Zn3Ga2Te5Se (R3)

This crystal was modelled from Zn3Ga2Se6 (R3; itself a constructed crystal) by replacing 83.3% of the Se by Te in an ordered pattern.

How was it computed?
VASP relaxed the cell in HSE06, with PBE PAW potentials (Zn, Ga_d, Se, Te_GW), a 450 eV cutoff, Gaussian smearing of 0.02 eV, 25% exact exchange screened at 0.2 1/Å, and energies, forces and stresses corrected to twice the k-points along each axis by r2SCAN's change. A copy was also relaxed with r2SCAN (VASP) and the machine-learned potential SevenNet-l3i5.

Computing times, on virtual CPUs of a shared AMD EPYC server
Method | k-points | One run
HSE06 (VASP) | 2×2×2 | 5.1 min on 6 CPUs
r2SCAN (VASP) | 5×5×5 | 4 min on 16 CPUs
SevenNet-l3i5 | n/a | 1.4 s on 1 CPU
One run is the wall time to compute the 11-atom cell from scratch, at fixed geometry with those k-points, plus any analysis of its bands, orbitals and charges, which differs between methods. Semilocal runs correct the energies, forces and stresses of HSE06 (VASP) for a coarse k-mesh, and a single run's time leaves them out.

Spin-orbit coupling is left out of the properties listed below, though the crystal holds Te. The HSE06 k-mesh is coarse, which can put its gap about 0.1 eV off.

What does the calculation predict?
Property | Method and value
Band gap (eV) | HSE06 gives 1.95, r2SCAN gives 1.52
Formation energy (eV/atom) | HSE06 gives −0.566, r2SCAN gives −0.536, SevenNet-l3i5 gives −0.446
Volume per atom (Å³) | HSE06 gives 29.40, r2SCAN gives 29.12, SevenNet-l3i5 gives 30.16
Bulk modulus (GPa) | SevenNet-l3i5 gives 32

In HSE06 the gap is direct; the valence edge is mainly Te p; the conduction edge is mainly Ga s, Te p and Te s. Local-orbital LDA in the program GPAW disagrees on the band gap, giving 0.99 eV. PBEsol in the program VASP disagrees on the band gap, giving 0.99 eV.

What is known of its stability?
At 0 K, SevenNet-l3i5 finds no imaginary vibration at the zone centre. Its HSE06 energy of mixing from Zn3Ga2Se6 and Zn3Ga2Te6 in the R3 structure is −4 meV/atom.

Where are the atoms?
The crystal is trigonal, R3 (No. 146, hexagonal axes), with a = 7.318 Å, c = 20.921 Å. Its sites are Zn 9b (0.3643, 0.0356, 0.3329); Ga 3a (0, 0, 0.1653), 3a (0, 0, 0.4986); Te 3a (0, 0, 0.2920), 3a (0, 0, 0.6256), 9b (0.3495, 0.0171, 0.1266); Se 3a (0, 0, 0.9530).